Relaxed structures: P63/mmc AuSn(10-10) on P63/mmc MoS2(0001)

3 cells of AuSn(10-10) on 8 of MoS2(0001), with [0001] along [1-100]; the film is strained by −1.6% and −2.3% in the plane and +2.6% along its normal. The learned potential PET-MAD placed the film on the substrate, for up to three pairs of terminations. DFT then relaxed up to 6 Å on each side of the interface, with the rest of the substrate held and the rest of the film rigid, and the same atoms of each slab alone.

The strained slab of P63/mmc AuSn(10-10) alone (24 Au and 24 Sn atoms), relaxed in r2SCAN+rVV10:
48
Lattice="0 5.4989 0 -12.6991 0 0 0 0 26.88" pbc="T T F"
Sn -9.696 2.212 6.556
Sn -5.463 2.211 6.556
Sn -1.231 2.208 6.557
Au -11.812 0.822 7.76
Au -7.581 0.822 7.763
Au -3.351 0.821 7.759
Au -11.814 3.6 7.758
Au -7.579 3.6 7.756
Au -3.344 3.598 7.76
Sn -9.701 4.959 8.992
Sn -5.469 4.957 8.992
Sn -1.236 4.962 8.992
Sn -11.891 2.212 10.227
Sn -7.658 2.212 10.227
Sn -3.425 2.21 10.228
Au -9.778 0.832 11.523
Au -5.545 0.831 11.52
Au -1.311 0.832 11.521
Au -9.777 3.591 11.519
Au -5.544 3.589 11.523
Au -1.312 3.59 11.521
Sn -11.898 4.961 12.839
Sn -7.665 4.961 12.839
Sn -3.432 4.961 12.839
Sn -9.782 2.211 14.023
Sn -5.549 2.211 14.023
Sn -1.316 2.211 14.023
Au -11.898 0.836 15.355
Au -7.665 0.836 15.355
Au -3.432 0.836 15.355
Au -11.899 3.586 15.355
Au -7.665 3.586 15.355
Au -3.433 3.586 15.355
Sn -9.781 4.961 16.617
Sn -5.548 4.961 16.617
Sn -1.315 4.961 16.617
Sn -11.865 2.21 17.899
Sn -7.632 2.21 17.899
Sn -3.399 2.21 17.899
Au -9.747 0.845 19.121
Au -5.514 0.845 19.121
Au -1.281 0.845 19.121
Au -9.749 3.576 19.112
Au -5.516 3.576 19.112
Au -1.284 3.576 19.112
Sn -11.864 4.958 20.354
Sn -7.631 4.958 20.354
Sn -3.398 4.958 20.354
